Relaxed structures from a DFT study of atomic Al adsorbed on Al/Sc-terminated Al3Sc(111)

They can include metastable forms and reference structures, such as a clean host or a free molecule. Learned potentials proposed many of the starting structures, and made any amorphous part.

A slab (Al49Sc16), relaxed in rev-vdW-DF2 with the first 32 atoms held:
65
Lattice="11.5808 0 0 -5.7904 10.0292 0 0 0 22.5" pbc="T T F"
Sc 0 0 6
Al 2.895 0 6
Sc 5.79 0 6
Al 8.686 0 6
Al -1.448 2.507 6
Al 1.448 2.507 6
Al 4.343 2.507 6
Al 7.238 2.507 6
Sc -2.895 5.015 6
Al 0 5.015 6
Sc 2.895 5.015 6
Al 5.79 5.015 6
Al -4.343 7.522 6
Al -1.448 7.522 6
Al 1.448 7.522 6
Al 4.343 7.522 6
Al 1.448 0.836 8.364
Al 4.343 0.836 8.364
Al 7.238 0.836 8.364
Al 10.133 0.836 8.364
Sc 0 3.343 8.364
Al 2.895 3.343 8.364
Sc 5.79 3.343 8.364
Al 8.686 3.343 8.364
Al -1.448 5.85 8.364
Al 1.448 5.85 8.364
Al 4.343 5.85 8.364
Al 7.238 5.85 8.364
Sc -2.895 8.358 8.364
Al 0 8.358 8.364
Sc 2.895 8.358 8.364
Al 5.79 8.358 8.364
Sc 2.897 1.675 10.695
Sc 8.68 1.675 10.697
Sc 5.788 6.683 10.695
Al -0.003 1.71 10.774
Al 5.786 1.701 10.787
Al -1.45 4.165 10.758
Al 1.442 4.165 10.756
Al 4.357 4.171 10.783
Al 7.21 4.168 10.787
Al -2.911 6.705 10.764
Sc -0.004 6.688 10.814
Al 2.904 6.697 10.756
Al -4.314 9.177 10.772
Al -1.472 9.198 10.764
Al 1.458 9.202 10.758
Al 4.308 9.177 10.774
Sc 11.578 0.001 13.046
Al -0.007 4.765 13.13
Sc -2.871 5.031 13.107
Sc 2.86 5.035 13.115
Al -1.66 7.646 13.146
Al 1.659 7.653 13.13
Sc -0.002 10.002 13.107
Al 2.862 0.032 13.232
Al 8.702 0.036 13.238
Al 1.467 2.462 13.242
Al 4.36 2.529 13.245
Al 10.11 2.474 13.238
Al 5.781 4.99 13.245
Al 4.392 7.527 13.242
Al 7.194 7.535 13.233
Al 7.215 2.522 13.254
Al 0.015 6.676 14.897

A slab (Al49Sc16), relaxed in rev-vdW-DF2 with the first 32 atoms held:
65
Lattice="11.5808 0 0 -5.7904 10.0292 0 0 0 22.5" pbc="T T F"
Sc 0 0 6
Al 2.895 0 6
Sc 5.79 0 6
Al 8.686 0 6
Al -1.448 2.507 6
Al 1.448 2.507 6
Al 4.343 2.507 6
Al 7.238 2.507 6
Sc -2.895 5.015 6
Al 0 5.015 6
Sc 2.895 5.015 6
Al 5.79 5.015 6
Al -4.343 7.522 6
Al -1.448 7.522 6
Al 1.448 7.522 6
Al 4.343 7.522 6
Al 1.448 0.836 8.364
Al 4.343 0.836 8.364
Al 7.238 0.836 8.364
Al 10.133 0.836 8.364
Sc 0 3.343 8.364
Al 2.895 3.343 8.364
Sc 5.79 3.343 8.364
Al 8.686 3.343 8.364
Al -1.448 5.85 8.364
Al 1.448 5.85 8.364
Al 4.343 5.85 8.364
Al 7.238 5.85 8.364
Sc -2.895 8.358 8.364
Al 0 8.358 8.364
Sc 2.895 8.358 8.364
Al 5.79 8.358 8.364
Sc 2.892 1.674 10.715
Sc 8.682 1.676 10.72
Sc -0.006 6.687 10.72
Sc 5.79 6.686 10.72
Al 1.453 9.19 10.749
Al 0.002 1.702 10.77
Al 5.782 1.705 10.776
Al -1.425 4.166 10.769
Al 1.422 4.162 10.77
Al 4.359 4.163 10.768
Al 7.204 4.163 10.773
Al -2.898 6.724 10.773
Al 2.891 6.702 10.753
Al -4.321 9.187 10.768
Al -1.481 9.184 10.776
Al 4.327 9.189 10.753
Sc 2.892 5.03 13.087
Sc 8.682 5.017 13.061
Sc 0.014 10.022 13.094
Sc 5.775 10.024 13.087
Al 8.68 0.053 13.157
Al -1.421 2.537 13.228
Al 4.353 2.521 13.25
Al 7.21 2.533 13.243
Al -0.012 4.977 13.228
Al 5.788 4.971 13.226
Al -4.306 7.546 13.226
Al -1.484 7.533 13.243
Al 1.398 7.5 13.158
Al 4.393 7.493 13.176
Al -2.902 10.014 13.25
Al 1.435 2.515 13.253
Al 2.87 8.373 15.246
